Relaxed structures: In0.9375Al0.0625As0.1875Sb0.8125/In0.625Ga0.375Sb on InSb(001)

Each layer is strained to the substrate's lattice, and an alloy is one quasirandom cell.

A superlattice of the two layers (Al2As4Ga7In39Sb44), relaxed in r2SCAN:
96
Lattice="9.2306 0 0 0 9.2306 0 0 0 37.5293" pbc="T T T"
In 0.118 0.002 0.8
In 0.002 4.611 0.794
Al 4.607 4.613 0.818
In 4.508 0.001 0.864
Sb 6.946 0.004 2.319
Sb 2.384 4.608 2.316
Sb 6.843 4.609 2.335
As 2.294 0.004 2.358
In 2.315 7.007 3.841
In 2.303 2.22 3.864
In 6.919 6.945 3.944
In 6.93 2.283 3.964
Sb 4.584 2.26 5.519
Sb 0.035 6.954 5.505
Sb 4.583 6.964 5.51
Sb 0.034 2.273 5.559
In 0.021 4.639 7.104
In 4.601 4.614 7.059
In 0.102 9.2 7.226
In 4.519 9.225 7.187
Sb 2.329 4.626 8.701
Sb 6.907 4.632 8.695
As 2.34 9.199 8.724
Sb 6.896 9.204 8.716
In 2.338 2.211 10.181
In 6.897 2.297 10.288
In 2.41 6.995 10.263
In 6.799 6.924 10.366
Sb 0.037 2.259 11.807
Sb 0.024 6.972 11.797
Sb 4.579 2.373 11.883
As 4.571 6.875 11.868
Al 4.58 4.748 13.219
In 0.03 4.623 13.325
In 4.535 9.14 13.364
In 0.102 9.223 13.485
Sb 2.426 4.644 14.812
Sb 6.805 4.647 14.754
As 2.36 9.212 14.925
Sb 6.891 9.214 14.935
In 2.383 2.249 16.361
In 6.853 2.365 16.436
In 2.352 6.989 16.411
In 6.885 6.876 16.49
Sb 0.023 2.317 17.932
Sb 0.026 6.925 18.002
Sb 4.594 2.384 18.117
Sb 4.594 6.853 18.128
In 0.005 0.024 19.589
In 0.041 4.601 19.594
Ga 4.584 4.616 19.592
In 4.612 0.005 19.669
Sb 6.823 4.611 21.066
Sb 6.945 0.009 21.231
Sb 2.418 4.611 21.156
Sb 2.287 0.009 21.26
In 2.346 2.345 22.842
In 6.89 2.362 22.773
In 2.341 6.89 22.827
In 6.894 6.873 22.76
Sb 9.204 2.419 24.38
Sb 9.205 6.814 24.374
Sb 4.648 2.309 24.483
Sb 4.648 6.924 24.469
In 9.189 0 25.885
Ga 4.649 4.62 25.892
Ga 9.183 4.618 25.886
Ga 4.665 9.229 25.9
Sb 2.299 4.618 27.228
Sb 2.413 -0.001 27.326
Sb 6.917 4.618 27.388
Sb 6.822 -0.001 27.487
In 2.337 2.345 28.883
Ga 6.884 2.342 28.878
In 2.336 6.887 28.887
Ga 6.885 6.89 28.881
Sb 9.127 2.299 30.34
Sb 9.127 6.931 30.346
Sb 4.713 2.417 30.444
Sb 4.713 6.814 30.445
In 4.654 -0.001 31.946
In 9.185 0.002 31.986
Ga 4.68 4.616 31.974
In 9.183 4.613 31.951
Sb 2.407 4.615 33.403
Sb 2.326 0 33.534
Sb 6.898 0 33.631
Sb 6.838 4.614 33.556
In 2.354 2.355 35.099
In 2.351 6.875 35.101
In 6.878 2.323 35.212
In 6.883 6.907 35.212
Sb 0.037 2.316 36.707
Sb 0.037 6.913 36.714
Sb 4.578 2.388 36.845
Sb 4.579 6.844 36.847
